Relaxed structures from a DFT study of the reaction N-H* + Si2Cl6 → N-SiCl3* + SiHCl3 (first ligand exchange; SiCl3 = trichlorosilyl) on β-Si3N4(0001) with 6.0 NH2 and 6.0 NH per nm²

They can include metastable forms and reference structures, such as a clean host or a free molecule. Learned potentials proposed many of the starting structures, and made any amorphous part.

A slab (Cl3H44N69Si46), relaxed in r2SCAN+rVV10 with the first 60 atoms held:
162
Lattice="13.1581 0 0 -6.5791 11.3953 0 0 0 27.5" pbc="T T F"
H 10.907 0.976 6
H 6.859 1.361 6
H 1.971 1.461 6
H 4.328 4.775 6
H 0.28 5.159 6
H 8.55 5.26 6
H -2.251 8.573 6
H 6.859 8.958 6
H 1.971 9.058 6
H 4.546 1.866 6.36
H -0.657 2.727 6.36
H 9.268 3.005 6.359
H -2.033 5.664 6.36
H 5.922 6.525 6.36
H 2.69 6.803 6.359
H 4.546 9.463 6.36
H -0.657 10.323 6.36
H -3.89 10.602 6.359
N 8.772 0 7.197
Si 10.487 0.212 7.197
Si 7.731 1.378 7.197
Si 1.52 2.207 7.197
N -0.203 2.392 7.197
N 4.609 2.426 7.197
N 8.752 2.779 7.197
N 2.193 3.798 7.197
Si 3.908 4.011 7.197
Si 1.152 5.177 7.197
Si 8.099 6.006 7.197
N -1.97 6.225 7.197
N 6.376 6.19 7.197
N 2.173 6.577 7.197
N -4.386 7.597 7.197
Si -2.672 7.809 7.197
Si 7.731 8.975 7.197
Si 1.52 9.804 7.197
N -0.203 9.989 7.197
N 4.609 10.023 7.197
N -4.406 10.375 7.197
N 4.386 0 8.649
N 10.985 1.02 8.649
N 1.97 1.372 8.649
N 6.782 1.406 8.649
Si 5.059 1.591 8.649
Si -1.152 2.42 8.649
Si 9.251 3.586 8.649
N -2.193 3.798 8.649
N 4.406 4.818 8.649
N 0.203 5.205 8.649
N 8.549 5.171 8.649
Si -1.52 5.39 8.649
Si 5.427 6.218 8.649
Si 2.672 7.384 8.649
N 4.386 7.597 8.649
N -2.173 8.617 8.649
N 1.97 8.969 8.649
N 6.782 9.003 8.649
Si 5.059 9.188 8.649
Si -1.152 10.017 8.649
Si -3.908 11.183 8.649
Si 10.492 0.201 10.104
Si 7.738 1.391 10.103
Si 1.504 2.208 10.102
N -0.22 2.391 10.096
N 4.617 2.414 10.094
N 8.761 2.791 10.094
N 2.192 3.799 10.13
Si 3.913 3.998 10.101
Si 1.158 5.188 10.102
Si 8.087 6.006 10.102
N -1.962 6.212 10.095
N 6.361 6.19 10.094
N 2.182 6.59 10.094
N -4.385 7.597 10.129
Si -2.665 7.798 10.103
Si 7.739 8.987 10.102
Si 1.504 9.803 10.103
N -0.22 9.988 10.095
N 4.615 10.009 10.096
N -4.4 10.39 10.094
N 2.192 11.392 10.134
Si 2.675 7.399 11.549
N 4.382 0.003 11.642
N 10.987 1 11.56
N 1.95 1.379 11.557
N 6.796 1.423 11.556
Si 5.077 1.587 11.555
Si -1.165 2.407 11.559
Si 9.246 3.602 11.557
N -2.192 3.799 11.648
N 4.41 4.802 11.555
N 0.217 5.226 11.558
N 8.532 5.175 11.556
Si -1.506 5.386 11.558
Si 5.421 6.204 11.556
N 4.39 7.597 11.649
N -2.168 8.6 11.556
N 1.942 8.967 11.566
N 6.798 9.017 11.557
Si 5.08 9.185 11.555
Si -1.171 10.009 11.553
Si -3.915 11.202 11.556
N -0.157 2.422 12.938
N 4.563 2.45 12.936
N 8.753 2.725 12.937
N 6.425 6.218 12.938
N -2.016 6.253 12.937
N 2.202 6.514 12.947
N -0.168 10.038 12.933
N 4.56 10.052 12.935
N -4.405 10.326 12.937
Si 10.476 0.231 13.029
Si 7.717 1.371 13.027
Si 1.536 2.208 13.022
Si 3.9 4.018 13.017
Si 1.141 5.155 13.021
Si 8.12 6.007 13.022
Si -2.68 7.826 13.024
Si 7.727 8.962 13.022
Si 1.519 9.831 13.013
N 8.769 0.003 13.19
N 2.194 3.799 13.178
N -4.385 7.598 13.181
H 4.153 1.817 13.622
H 9.501 2.691 13.628
H -0.505 3.083 13.631
H -2.419 5.621 13.628
H 3.013 6.36 13.554
H 6.084 6.896 13.619
H -3.651 10.287 13.623
H -0.516 10.71 13.617
H 4.255 9.416 13.664
H 1.874 7.868 14.069
N 10.914 1.122 14.435
N 6.714 1.3 14.423
N 2.101 1.383 14.429
N 4.327 4.939 14.413
N 0.148 5.107 14.429
N 8.68 5.178 14.428
N -2.239 8.728 14.428
N 1.948 8.859 14.389
N 6.732 8.891 14.43
H 1.79 0.434 14.577
H 11.891 1.324 14.589
H 6.052 2.043 14.58
H 8.362 4.231 14.579
H 5.3 5.163 14.563
H -0.505 5.868 14.559
H -1.258 8.913 14.579
H 6.102 9.656 14.62
H 10.451 0.83 15.285
H 7.172 1.007 15.274
H 2.061 1.923 15.282
H 3.866 4.675 15.272
H 0.654 4.926 15.285
H 8.655 5.718 15.281
H -2.681 8.417 15.283
H 7.206 8.597 15.272
Si 2.147 8.951 16.033
Cl 3.961 8.201 16.624
Cl 2.046 10.86 16.769
Cl 0.738 7.847 17.037
